Relaxed surfaces of Zr3W4N12 (P4/nbm)

Miller indices refer to the conventional cell with roughly a = 10.1 Å, c = 5.0 Å. A slab's termination, or an adsorbate's site, needn't be the most stable one. Unless it was free, the lattice is the bulk crystal's, which may come from another functional.

A (110) slab (48 N, 16 W and 12 Zr atoms), relaxed in r2SCAN:
76
Lattice="5.0082 0 0 0 14.2523 0 0 0 29.2523" pbc="T T F"
N 1.15 12.961 7.509
Zr 2.494 0.26 7.949
N 3.903 5.345 8.059
N 3.423 2.179 8.308
N 0.697 8.046 8.315
N 4.666 10.92 8.931
W 4.806 6.424 9.145
W 0.293 12.648 9.067
Zr 2.763 4.183 9.319
N 3.737 13.694 9.271
N 0.854 3.182 9.429
N 1.258 0.473 9.505
W 4.824 1.776 9.504
W 0 9.177 9.511
N 1.4 5.766 9.771
N 3.607 8.043 9.83
N 3.868 5.408 10.815
N 1.144 12.386 10.892
N 3.959 1.755 11.219
Zr 2.359 7.076 11.207
N 1.022 8.885 11.16
Zr 2.525 14.097 11.195
W 4.788 5.278 12.539
W 0.14 12.207 12.504
N 0.703 3.656 12.598
N 1.353 0.615 12.703
N 4.227 10.519 12.7
W 0.022 1.92 12.785
N 3.626 7.585 12.839
W 0.068 8.765 12.811
N 3.762 13.394 12.761
N 1.078 6.595 12.897
N 3.519 5.09 13.818
N 1.344 12.224 13.84
N 3.748 1.801 14.087
N 1.301 9.039 14.154
Zr 2.76 10.618 14.304
Zr 2.455 14.156 14.589
Zr 2.455 7.03 14.663
Zr 2.76 3.492 14.949
N 1.301 1.913 15.098
N 3.748 8.927 15.165
N 1.344 5.098 15.412
N 3.519 12.216 15.434
N 3.626 0.459 16.414
W 0.068 1.639 16.441
N 1.078 13.721 16.355
N 3.762 6.267 16.491
N 1.353 7.741 16.549
W 0.022 9.046 16.467
N 4.227 3.393 16.552
W 0.14 5.081 16.748
N 0.703 10.782 16.654
W 4.788 12.404 16.713
N 3.959 8.881 18.034
Zr 2.359 14.202 18.045
N 1.022 1.759 18.092
Zr 2.525 6.971 18.057
N 1.144 5.26 18.36
N 3.868 12.535 18.438
N 3.607 0.917 19.422
N 1.4 12.892 19.481
W 0 2.051 19.742
N 1.258 7.599 19.747
W 4.824 8.902 19.748
N 0.854 10.308 19.823
Zr 2.763 11.31 19.934
N 3.737 6.568 19.981
W 4.806 13.55 20.108
W 0.293 5.522 20.185
N 4.666 3.793 20.321
N 0.697 0.92 20.937
N 3.423 9.305 20.944
N 3.903 12.471 21.193
Zr 2.494 7.386 21.303
N 1.15 5.835 21.743

A (110) slab (48 N, 16 W and 12 Zr atoms), relaxed in r2SCAN with the first 34 atoms held:
76
Lattice="5.0082 0 0 0 14.2523 0 0 0 27.5855" pbc="T T F"
N 0.923 3.563 11.212
N 4.085 10.689 11.212
N 1.311 0.621 11.28
W 0 1.896 11.293
W 0 5.23 11.293
N 1.311 6.505 11.28
N 3.698 7.747 11.28
W 0 9.022 11.293
W 0 12.356 11.293
N 3.698 13.631 11.28
Zr 2.504 0 12.959
N 4.085 1.816 12.959
N 4.085 5.311 12.959
Zr 2.504 7.126 12.959
N 0.923 8.942 12.959
N 0.923 12.437 12.959
N 1.311 0.621 14.638
W 0 1.896 14.626
W 0 5.23 14.626
N 1.311 6.505 14.638
N 3.698 7.747 14.638
W 0 9.022 14.626
W 0 12.356 14.626
N 3.698 13.631 14.638
N 0.923 3.563 14.707
N 4.085 10.689 14.707
N 3.698 1.884 15.901
N 3.698 5.242 15.901
N 1.311 9.01 15.901
N 1.311 12.368 15.901
Zr 2.504 0 16.522
Zr 2.504 3.563 16.522
Zr 2.504 7.126 16.522
Zr 2.504 10.689 16.522
N 3.922 10.689 6.771
N 3.934 0.139 7.39
N 3.934 6.987 7.39
W 4.535 8.945 7.385
W 4.535 12.433 7.385
N 3.871 3.563 7.529
N 1.283 9.007 7.635
N 1.283 12.371 7.635
W 4.524 1.791 8.045
W 4.524 5.335 8.045
N 1.293 1.83 8.38
N 1.293 5.296 8.38
Zr 2.264 10.689 8.845
N 3.885 9.141 9.066
N 3.885 12.238 9.066
Zr 2.271 3.563 9.186
Zr 2.539 7.465 9.498
Zr 2.539 13.913 9.498
N 3.745 1.883 9.811
N 3.745 5.243 9.811
N 1.452 9.1 10.156
N 1.452 12.278 10.156
N 1.362 1.893 17.143
N 1.362 5.233 17.143
N 3.638 9.013 17.16
N 3.638 12.365 17.16
N 3.703 0.659 18.365
N 3.703 6.467 18.365
N 1.298 7.775 18.367
N 1.298 13.604 18.367
N 4.266 3.563 18.488
N 0.731 10.689 18.509
W 0.138 1.87 18.567
W 0.138 5.256 18.567
W 4.867 8.994 18.575
W 4.867 12.384 18.575
Zr 2.503 0.002 19.823
Zr 2.503 7.124 19.823
N 1.061 1.594 20.081
N 1.061 5.532 20.081
N 3.947 8.705 20.09
N 3.947 12.673 20.09

A (110) slab (48 N, 16 W and 12 Zr atoms), relaxed in r2SCAN with the first 34 atoms held:
76
Lattice="5.0082 0 0 0 14.2523 0 0 0 27.5855" pbc="T T F"
N 0.923 3.563 11.212
N 4.085 10.689 11.212
N 1.311 0.621 11.28
W 0 1.896 11.293
W 0 5.23 11.293
N 1.311 6.505 11.28
N 3.698 7.747 11.28
W 0 9.022 11.293
W 0 12.356 11.293
N 3.698 13.631 11.28
Zr 2.504 0 12.959
N 4.085 1.816 12.959
N 4.085 5.311 12.959
Zr 2.504 7.126 12.959
N 0.923 8.942 12.959
N 0.923 12.437 12.959
N 1.311 0.621 14.638
W 0 1.896 14.626
W 0 5.23 14.626
N 1.311 6.505 14.638
N 3.698 7.747 14.638
W 0 9.022 14.626
W 0 12.356 14.626
N 3.698 13.631 14.638
N 0.923 3.563 14.707
N 4.085 10.689 14.707
N 3.698 1.884 15.901
N 3.698 5.242 15.901
N 1.311 9.01 15.901
N 1.311 12.368 15.901
Zr 2.504 0 16.522
Zr 2.504 3.563 16.522
Zr 2.504 7.126 16.522
Zr 2.504 10.689 16.522
N 3.923 10.689 6.771
N 3.95 0.137 7.373
N 3.95 6.989 7.373
W 4.54 8.95 7.387
W 4.54 12.429 7.387
N 3.9 3.563 7.519
N 1.288 9.019 7.638
N 1.288 12.36 7.638
W 4.552 1.78 8.026
W 4.552 5.347 8.026
N 1.309 1.81 8.43
N 1.309 5.316 8.43
Zr 2.271 10.689 8.855
Zr 2.335 3.563 9.115
N 3.888 9.134 9.067
N 3.888 12.245 9.067
Zr 2.538 7.452 9.501
Zr 2.538 13.926 9.501
N 3.766 1.865 9.801
N 3.766 5.261 9.801
N 1.454 9.094 10.16
N 1.454 12.284 10.16
N 1.365 1.892 17.147
N 1.365 5.234 17.147
N 3.636 9.013 17.166
N 3.636 12.366 17.166
N 3.704 0.658 18.368
N 3.704 6.468 18.368
N 1.298 7.774 18.369
N 1.298 13.604 18.369
N 4.27 3.563 18.491
N 0.725 10.689 18.516
W 0.14 1.869 18.57
W 0.14 5.257 18.57
W 4.865 8.992 18.58
W 4.865 12.386 18.58
Zr 2.502 0.003 19.826
Zr 2.502 7.123 19.826
N 1.061 1.593 20.084
N 1.061 5.533 20.084
N 3.947 8.702 20.096
N 3.947 12.676 20.096

A (111) slab (72 N, 24 W and 18 Zr atoms), relaxed in r2SCAN with the first 44 atoms held:
114
Lattice="11.2537 0 0 2.2288 11.0308 0 0 0 27.2925" pbc="T T F"
Zr 1.169 0.957 11.598
N 2.37 2.742 11.587
N 5.923 5.648 11.608
Zr 7.91 6.472 11.598
N 9.898 7.296 11.587
N 2.197 10.202 11.608
N 3.844 7.749 11.886
N 4.756 1.457 12.313
N 9.112 9.889 12.313
W 9.052 0.649 12.688
W 6.941 3.229 12.688
W 4.54 6.164 12.688
W 2.429 8.744 12.688
N 10.57 1.786 12.891
N 8.357 4.491 12.891
N 3.157 5.017 13.027
N 12.284 7.616 13.027
N 7.535 1.561 13.397
N 2.095 0.911 13.539
N 8.049 7.388 13.539
Zr 5.682 0.045 13.646
Zr 3.425 2.803 13.646
Zr 1.169 5.56 13.646
Zr 10.167 8.318 13.646
N 5.543 3.732 13.753
N 11.497 10.209 13.753
N 6.057 9.559 13.896
N 1.308 3.504 14.266
N 10.435 6.104 14.266
N 5.236 6.629 14.402
N 3.022 9.334 14.402
W 11.163 2.376 14.605
W 9.052 4.956 14.605
W 6.651 7.891 14.605
W 4.54 10.472 14.605
N 4.481 1.232 14.98
N 8.836 9.663 14.98
N 9.748 3.372 15.406
N 11.395 0.918 15.684
N 3.694 3.825 15.706
Zr 5.682 4.649 15.695
N 7.669 5.472 15.684
N 11.222 8.379 15.706
Zr 12.423 10.164 15.695
N 1.703 1.041 7.523
N 7.894 6.605 7.559
Zr 2.853 2.7 7.859
N 5.961 9.413 7.873
N 9.619 0.592 8.057
N 7.133 3.654 8.167
W 10.966 1.814 8.33
W 8.603 5.053 8.449
W 6.735 7.753 8.498
W 4.612 10.509 8.53
N 9.724 3.219 8.598
N 1.414 3.58 8.81
N 5.326 6.699 8.837
N 10.359 5.908 8.946
N 3.226 9.451 8.896
Zr 8.073 2.043 9.139
N 4.35 2.688 9.194
N 10.378 9.283 9.569
Zr 5.74 4.482 9.697
Zr 12.309 10.152 9.703
N 5.864 0.146 9.833
Zr 3.396 7.371 9.814
N 11.305 1.246 9.947
N 12.653 7.785 9.907
N 7.908 5.161 10.051
N 3.499 5.271 10.109
N 2.946 0.206 10.224
N 7.504 8.185 10.194
W 11.153 6.691 10.363
W 4.557 1.253 10.485
W 2.033 4.189 10.503
W 8.883 9.554 10.505
N 8.825 0.606 10.857
N 6.679 2.896 10.854
N 11.954 5.21 11.355
N 1.605 5.951 15.938
N 6.738 8.105 16.436
N 4.918 10.663 16.438
W 4.72 1.386 16.807
W 2.342 4.442 16.789
W 9.209 9.821 16.787
W 11.566 7.029 16.929
N 6.066 2.758 17.068
N 10.824 10.901 17.098
N 0.991 3.219 17.184
N 2.454 9.907 17.242
N 5.62 5.802 17.346
N 10.197 5.775 17.386
Zr 10.207 3.736 17.478
N 7.775 10.917 17.46
Zr 1.321 0.866 17.595
Zr 7.945 6.581 17.589
N 9.179 8.302 17.723
N 3.354 1.874 18.098
Zr 5.479 9.128 18.154
N 12.491 7.652 18.347
N 8.202 4.315 18.397
N 10.483 1.712 18.455
N 3.061 4.928 18.483
N 3.999 7.742 18.694
W 9.172 0.539 18.794
W 6.89 3.166 18.762
W 2.423 9.204 18.844
W 5.13 6.246 18.962
N 4.085 10.368 19.126
N 6.595 7.325 19.235
N 7.698 1.626 19.42
Zr 3.64 3.343 19.433
N 12.296 10.206 19.733
N 5.493 4.142 19.769

A (211) slab (96 N, 32 W and 24 Zr atoms), relaxed in r2SCAN with the first 55 atoms held:
152
Lattice="11.2537 0 0 -4.4576 13.4916 0 0 0 28.2027" pbc="T T F"
W -2.319 12.27 11.742
Zr 1.169 2.2 11.796
W 0.2 5.621 11.85
Zr -1.06 8.945 11.796
N 3.157 1.412 12.035
N 0.794 7.425 12.018
N 6.607 8.087 11.957
N 5.306 10.834 11.986
N 1.615 4.48 12.426
N 8.357 1.071 12.458
W 6.824 9.812 12.525
Zr 7.938 6.318 12.633
N -0.134 10.696 12.637
W 9.052 2.824 12.741
N 7.669 4.02 12.716
N 2.252 12.141 12.939
N -1.198 5.465 13.017
N 5.821 5.837 13.436
W 4.422 7.015 13.417
N -2.261 8.22 13.427
W 6.941 0.366 13.525
N 5.543 1.544 13.505
Zr 5.682 3.691 13.471
Zr 3.453 10.436 13.471
N -2.087 12.653 13.515
N 1.308 1.917 13.924
N 4.654 8.732 14.002
N 3.694 3.361 14.226
W 2.311 4.557 14.2
Zr 3.425 1.063 14.308
N 7.04 10.177 14.304
W 0.082 11.061 14.416
N 9.748 2.901 14.515
N 3.007 6.31 14.483
N 8.206 5.97 14.906
N 6.112 13.448 14.923
N 1.6 10.039 14.955
N 0.299 12.785 14.984
W -0.09 1.761 15.092
Zr -1.06 5.182 15.146
Zr -3.288 11.927 15.146
W -2.029 8.602 15.2
N 7.535 0.324 15.337
N 4.378 11.069 15.307
N 0.928 4.393 15.386
N -1.435 10.407 15.369
N 6.128 4.053 15.808
N -0.613 7.462 15.776
W 4.595 12.794 15.875
N 2.095 0.186 15.987
Zr 5.709 9.3 15.983
W 6.824 5.806 16.091
N 5.441 7.002 16.066
N 4.481 1.631 16.289
N 7.826 8.446 16.367
N 3.206 10.408 7.111
N 0.091 3.047 7.485
W 4.247 5.073 7.641
N 7.441 0.053 7.713
N 2.468 4.535 7.83
N 4.637 6.814 7.929
N 0.544 11.672 7.934
N -0.638 8.064 8.025
Zr 3.539 8.596 8.034
W 2.446 11.834 7.971
N 1.367 0.435 8.094
W 1.657 2.586 8.171
N 5.536 4.052 8.387
N -1.505 5.427 8.378
Zr 0.706 6.075 8.354
N 7.476 7.657 8.476
W -0.424 9.987 8.465
N -1.93 10.903 8.528
Zr -1.175 12.954 8.612
W -2.069 7.116 8.885
N 3.752 1.528 9.037
N 2.02 7.701 9.12
N 9.975 1.108 9.329
Zr -1.033 3.428 9.316
N 5.95 11.731 9.285
W 6.826 13.397 9.337
Zr 7.808 0.795 9.586
N 7.992 2.925 9.598
N 4.74 9.103 9.567
N 1.183 2.823 9.825
Zr 6.09 7.337 9.802
N 3.07 11.802 9.796
W 6.506 3.962 9.993
N 0.297 5.196 10.044
N 0.125 9.847 10.179
W 4.673 10.821 10.22
N 6.924 5.613 10.621
N -0.826 12.592 10.615
N 6.008 0.318 10.668
W 4.478 1.453 10.736
N -1.883 7.294 10.739
W 2.278 8.054 11.007
Zr 1.158 11.638 11.136
N -3.674 13.467 11.101
N 5.264 3.178 11.165
N -0.865 3.038 11.493
N 3.678 7.052 11.645
N 2.607 9.776 11.554
N -2.912 10.499 11.571
N 3.499 8.787 16.654
Zr 1.307 13.468 16.683
W 2.073 9.855 16.807
N 6.762 11.223 16.752
N 0.136 2.119 16.864
W 4.776 3.337 16.924
N 3.318 4.507 17.035
Zr 3.626 6.68 16.954
N -0.879 5.24 17.243
N 2.321 11.643 17.329
Zr 1.104 4.019 17.598
N 7.662 5.68 17.715
W -0.232 7.152 17.658
N 4.745 13.12 17.665
W 2.241 0.548 17.805
N 8.478 2.62 17.763
N 0.774 8.975 17.838
N 5.871 8.892 17.981
N 1.426 6.174 18.191
N -0.718 13.008 18.261
N 2.366 2.309 18.457
W 9.068 4.277 18.506
Zr 10.271 1.403 18.641
W 6.897 11.508 18.595
N 5.433 3.104 18.653
N 6.37 0.438 18.753
Zr 7.778 8.374 18.782
N -3.726 13.355 18.751
N -1.461 7.519 18.858
N -0.578 3.459 19.108
N 3.941 7.18 19.053
N -3.067 10.349 19.092
Zr 3.352 12.041 19.162
W 7.41 2.21 19.268
W 4.95 8.986 19.479
N 3.073 9.946 19.494
N 5.336 11.116 19.572
W 0.445 13.296 19.74
W 2.414 6.412 19.834
Zr 3.711 2.953 19.892
N 7.946 3.869 19.944
Zr 1.231 9.562 19.921
N 8.634 1.074 19.998
N 6.34 8.401 20.436
N 1.123 11.694 20.382
N 2.82 4.725 20.496
N 4.331 1.174 20.803
N 1.605 7.7 20.818

A (221) slab (96 N, 32 W and 24 Zr atoms), relaxed in r2SCAN with the first 64 atoms held:
152
Lattice="14.2089 0 0 7.061 12.3302 0 0 0 26.1056" pbc="T T F"
N 3.388 2.682 10.925
N 14.646 7.772 10.925
N 6.888 8.112 11.038
N 15.814 5.049 11.094
N 14.482 2.336 11.415
N 12.798 5.241 11.415
W 10.607 0.104 11.508
W 8.935 2.988 11.508
W 7.033 6.269 11.508
W 5.361 9.153 11.508
Zr 0.065 0.038 11.601
Zr 5.383 3.12 11.601
Zr 12.487 3.12 11.601
Zr 10.7 6.203 11.601
Zr 8.913 9.285 11.601
Zr 16.018 9.285 11.601
W 16.039 3.253 11.695
W 14.367 6.137 11.695
W 12.465 9.418 11.695
W 10.793 12.302 11.695
N 12.176 0.999 11.787
N 10.492 3.905 11.787
N 9.16 1.192 12.109
N 10.938 10.459 12.164
N 7.378 3.559 12.278
N 17.39 10.799 12.278
N 2.163 0.536 12.444
N 12.175 7.776 12.444
N 5.179 0.904 12.518
N 13.993 10.21 12.518
N 9.225 7.526 12.799
N 7.541 10.431 12.799
N 6.755 6.093 13.307
N 19.279 8.999 13.307
N 2.056 3.29 13.588
N 14.512 6.314 13.588
N 5.072 3.658 13.661
N 16.33 8.749 13.661
N 14.066 0.635 13.828
N 11.115 5.726 13.828
N 17.567 6.065 13.941
N 12.283 3.002 13.997
N 10.951 0.289 14.319
N 9.267 3.195 14.319
W 5.404 0.941 14.411
W 3.502 4.222 14.411
W 16.039 7.106 14.411
W 14.137 10.387 14.411
Zr 1.852 1.074 14.504
Zr 8.957 1.074 14.504
Zr 7.17 4.156 14.504
Zr 5.383 7.239 14.504
Zr 12.487 7.239 14.504
Zr 17.805 10.321 14.504
W 12.509 1.206 14.598
W 10.837 4.09 14.598
W 8.935 7.371 14.598
W 7.263 10.255 14.598
N 6.962 1.858 14.69
N 15.707 11.283 14.69
N 12.691 11.475 15.012
N 7.408 8.413 15.067
N 3.847 1.512 15.181
N 13.859 8.752 15.181
N 14.06 4.032 7.534
N 5.496 1.262 7.562
N 14.461 10.307 7.562
N 1.817 0.759 7.759
N 12.196 7.365 7.759
N 6.872 4.223 8.041
N 9.207 6.841 7.964
N 9.792 9.795 7.962
N 17.714 10.03 8.041
N 6.938 10.755 7.964
W 14.655 2.102 8.107
W 12.681 5.508 8.107
N 4.96 6.994 8.222
Zr 13.006 11.658 8.406
W 6.878 2.181 8.521
N 3.817 4.298 8.452
N 16.261 7.342 8.452
W 10.406 8.068 8.457
W 15.946 11.05 8.521
W 8.598 11.186 8.457
N 7.707 0.349 8.722
W 5.342 5.216 8.713
W 17.816 8.209 8.713
Zr 8.972 4.946 8.848
Zr 15.697 4.981 8.798
Zr 19.385 11.493 8.848
Zr 3.629 1.914 8.906
Zr 14.1 8.363 8.906
N 13.369 1.18 8.956
N 11.241 4.85 8.956
N 15.797 2.942 9.252
N 13.977 6.081 9.252
N 8.639 2.899 9.655
N 17.444 12.222 9.655
N 4.077 0.071 9.845
N 12.722 9.667 9.845
N 5.798 2.212 9.887
N 15.436 10.098 9.887
N 10.262 8.029 10.324
N 8.493 11.081 10.324
N 5.635 5.302 10.637
N 18.036 8.42 10.637
N 8.642 5.721 10.714
N 19.894 10.822 10.714
N 8.611 5.702 15.392
N 19.862 10.804 15.392
N 10.469 8.104 15.469
N 8.661 11.222 15.469
N 5.803 5.443 15.781
N 18.242 8.496 15.781
N 1.437 1.982 16.218
N 13.069 6.427 16.218
N 3.158 4.123 16.261
N 15.782 6.857 16.261
N 12.804 1.295 16.451
N 11.061 4.303 16.451
N 5.646 1.252 16.854
N 14.527 10.443 16.854
Zr 3.606 2.28 17.199
N 8.075 3.014 17.15
Zr 14.405 8.161 17.199
N 17.263 11.674 17.15
Zr 9.119 5.032 17.257
Zr 12.808 11.543 17.307
Zr 19.533 11.578 17.257
N 13.736 3.845 17.383
W 10.689 8.315 17.392
W 8.953 11.308 17.392
W 14.565 2.013 17.584
W 5.697 5.339 17.649
W 12.559 5.474 17.584
W 18.099 8.456 17.649
Zr 15.498 4.866 17.7
N 12.243 9.182 17.654
N 10.478 12.226 17.654
N 9.335 9.53 17.884
W 6.788 2.092 17.998
W 15.824 11.016 17.998
N 7.358 5.769 18.141
N 10.79 6.495 18.065
N 4.503 6.729 18.144
N 19.298 9.683 18.141
N 7.424 12.301 18.065
N 5.417 3.435 18.346
N 16.308 9.159 18.346
N 1.739 2.932 18.543
N 14.044 6.217 18.543
N 7.383 0.162 18.571

A (310) slab (96 N, 32 W and 24 Zr atoms), relaxed in r2SCAN with the first 54 atoms held:
152
Lattice="5.0082 0 0 0 31.869 0 0 0 28.1385" pbc="T T F"
W 0 2.441 11.833
W 0 18.376 11.833
N 1.311 6.004 12.189
N 3.698 21.939 12.189
N 4.085 11.966 12.445
N 0.923 27.901 12.445
Zr 2.504 0 12.476
N 4.085 3.968 12.506
Zr 2.504 7.967 12.476
Zr 2.504 15.935 12.476
N 0.923 19.903 12.506
Zr 2.504 23.902 12.476
N 1.311 9.93 12.763
N 3.698 25.865 12.763
W 0 13.493 13.119
W 0 29.428 13.119
N 0.923 1.624 13.288
W 0 5.423 13.324
N 4.085 17.558 13.288
W 0 21.358 13.324
N 3.698 14.628 13.7
N 1.311 30.563 13.7
N 3.698 6.569 13.883
N 3.698 9.375 13.874
N 1.311 22.504 13.883
N 1.311 25.309 13.874
Zr 2.504 11.154 14.069
Zr 2.504 27.089 14.069
N 1.311 12.934 14.265
N 1.311 15.739 14.255
N 3.698 28.868 14.265
N 3.698 31.674 14.255
N 1.311 7.68 14.439
N 3.698 23.615 14.439
W 0 0.951 14.815
W 0 16.885 14.815
N 0.923 4.75 14.851
N 4.085 20.684 14.851
W 0 8.815 15.02
W 0 24.75 15.02
N 3.698 12.378 15.376
N 1.311 28.313 15.376
N 4.085 2.405 15.632
N 0.923 18.34 15.632
Zr 2.504 6.374 15.663
N 0.923 10.342 15.693
Zr 2.504 14.341 15.663
Zr 2.504 22.308 15.663
N 4.085 26.277 15.693
Zr 2.504 30.276 15.663
N 1.311 0.369 15.95
N 3.698 16.304 15.95
W 0 3.932 16.305
W 0 19.867 16.305
N 4.167 28.933 7.657
N 1.133 2.686 7.942
N 3.767 18.426 8.006
N 1.48 26.993 8.179
Zr 2.582 30.172 8.17
N 1.16 31.748 8.235
N 3.243 11.175 8.257
N 4.096 8.054 8.504
W 4.833 11.903 8.538
N 0.817 23.854 8.56
N 1.142 15.954 8.941
W 0.207 28.066 8.862
W 0.346 3.9 8.975
N 0.991 5.696 9.02
N 4.521 13.613 8.987
W 4.561 19.692 9.014
N 3.55 31.632 9.149
N 3.879 21.461 9.16
Zr 2.318 1.591 9.331
Zr 2.101 25.312 9.292
N 3.578 3.597 9.351
Zr 2.791 9.325 9.356
Zr 2.476 17.519 9.359
N 1.326 19.464 9.41
N 1.242 29.484 9.672
W 0.274 31.199 9.728
W 0.045 7.155 9.768
W 4.869 23.032 9.827
N 0.598 11.153 10.007
W 0.109 15.056 10.064
N 4.12 27.096 10.101
N 1.318 8.324 10.442
N 3.558 24.169 10.407
N 1.201 3.245 10.575
N 3.676 16.115 10.596
N 3.712 19.036 10.621
N 1.092 0.563 10.841
Zr 2.347 20.914 10.873
Zr 2.715 4.859 10.971
N 3.767 6.566 11.009
N 1.17 22.477 11.101
N 1.257 25.248 11.131
N 3.666 9.306 11.163
N 3.528 1.558 11.37
N 1.382 17.357 11.355
W 4.99 26.482 11.626
W 4.968 10.47 11.682
N 0.969 14.387 11.671
N 4.139 30.357 11.775
N 4.139 7.886 16.363
W 4.99 11.761 16.512
N 0.969 23.856 16.467
W 4.968 27.772 16.456
N 3.528 4.815 16.768
N 1.382 20.886 16.783
N 1.257 12.995 17.007
N 1.17 15.766 17.038
N 3.666 28.936 16.976
N 3.767 31.677 17.13
Zr 2.715 1.514 17.167
N 1.092 5.81 17.297
Zr 2.347 17.329 17.265
N 3.712 19.206 17.517
N 3.676 22.128 17.542
N 1.201 3.129 17.564
N 3.558 14.074 17.731
N 1.318 29.919 17.696
N 4.12 11.147 18.037
W 0.109 23.187 18.074
N 0.598 27.089 18.131
W 4.869 15.211 18.311
W 0.274 7.044 18.41
W 0.045 31.088 18.371
N 1.242 8.759 18.466
N 1.326 18.779 18.728
N 3.578 2.777 18.787
Zr 2.318 4.783 18.807
Zr 2.101 12.931 18.847
Zr 2.476 20.724 18.779
Zr 2.791 28.918 18.782
N 3.55 6.611 18.989
N 3.879 16.782 18.979
N 0.991 0.678 19.118
W 4.561 18.551 19.125
W 0.346 2.474 19.164
N 1.142 22.289 19.198
N 4.521 24.63 19.151
W 0.207 10.177 19.276
N 0.817 14.389 19.578
W 4.833 26.34 19.601
N 4.096 30.188 19.634
N 1.16 6.495 19.904
N 3.243 27.068 19.882
Zr 2.582 8.071 19.968
N 1.48 11.249 19.959
N 3.767 19.816 20.133
N 1.133 3.688 20.197
N 4.167 9.31 20.482

A (101) slab (72 N, 24 W and 18 Zr atoms), relaxed in r2SCAN with the first 48 atoms held:
114
Lattice="10.0779 0 0 0 11.2537 0 0 0 28.9658" pbc="T T F"
N 5.787 9.159 11.791
N 0.748 3.584 11.896
N 1.284 9.638 11.985
W 7.558 0.09 12.168
Zr 0 5.572 12.24
Zr 5.039 5.572 12.24
W 2.519 11.054 12.313
N 8.794 1.506 12.496
N 9.33 7.56 12.585
N 4.291 1.985 12.69
N 6.665 6.773 12.976
N 1.627 1.198 13.081
N 3.755 7.425 13.085
Zr 2.519 3.316 13.362
W 0.162 8.943 13.362
W 4.877 8.943 13.362
N 1.627 5.433 13.642
N 3.755 10.46 13.639
N 6.665 11.112 13.747
N 4.291 4.647 14.033
N 9.33 10.326 14.138
N 8.794 5.126 14.227
W 2.519 6.832 14.411
Zr 0 1.06 14.483
Zr 5.039 1.06 14.483
W 7.558 6.541 14.555
N 1.284 8.247 14.738
N 0.748 3.047 14.828
N 5.787 8.726 14.933
N 3.412 2.261 15.219
N 6.323 2.913 15.327
N 8.451 7.94 15.324
W 5.201 4.43 15.604
W 9.916 4.43 15.604
Zr 7.558 10.057 15.604
N 8.451 0.921 15.885
N 6.323 5.948 15.881
N 3.412 6.6 15.99
N 5.787 0.134 16.275
N 0.748 5.813 16.381
N 1.284 0.613 16.47
W 7.558 2.319 16.653
Zr 0 7.801 16.725
Zr 5.039 7.801 16.725
W 2.519 2.029 16.798
N 8.794 3.735 16.981
N 9.33 9.788 17.07
N 4.291 4.214 17.175
N 1.578 7.655 7.643
N 3.991 10.511 7.83
N 9.308 5.604 8.063
W 2.74 9.13 8.175
N 6.388 5.307 8.452
Zr 4.861 3.821 8.793
W 0.297 6.976 8.803
N 1.53 10.286 8.823
N 6.429 8.518 8.928
Zr 2.617 0.961 9.031
N 4.614 1.764 9.048
N 3.743 5.657 8.982
W 5.341 6.98 9.054
N 2.448 3.171 9.174
W 8.107 4.86 9.251
N 9.372 8.332 9.494
N 3.798 8.446 9.523
Zr 5.205 10.062 9.546
N 8.689 3.117 9.755
W 2.444 4.814 10.031
N 0.641 0.988 10.216
Zr 0.062 10.15 10.292
N 1.057 6.152 10.353
N 5.571 3.642 10.724
N 5.731 6.74 10.71
N 3.523 0.197 10.772
N 6.456 0.632 10.78
N 8.285 5.782 10.782
W 5.031 1.844 10.946
W 9.762 2.339 11.049
Zr 7.57 7.897 11.148
N 8.451 9.897 11.476
N 3.227 4.608 11.638
N 6.691 9.048 17.488
N 1.594 3.454 17.63
Zr 2.403 5.453 17.704
N 3.9 9.44 17.762
W 0.14 11.21 17.828
W 4.931 11.092 17.894
N 3.616 1.177 17.997
N 1.783 7.618 18.03
N 6.576 2.335 18.201
N 5.025 6.422 18.412
N 9.276 1.392 18.525
N 8.913 7.442 18.623
Zr 9.9 3.553 18.847
W 2.577 8.881 19.003
W 7.695 8.864 19.017
Zr 5.773 4.283 19.087
N 1.376 10.469 19.17
N 7.916 4.694 19.251
N 5.934 11.163 19.392
N 0.906 5.356 19.459
Zr 7.408 1.297 19.8
N 8.579 10.35 19.96
W 5.09 7.073 20.116
W 9.81 6.617 20.188
N 6.643 8.134 20.294
N 3.501 8.127 20.406
N 9.285 2.921 20.802
N 6.488 2.986 20.796
Zr 0.219 10.03 20.843
N 5.374 5.459 20.857
N 0.591 8.143 20.897
W 7.983 4.154 20.991
N 8.879 5.869 21.555
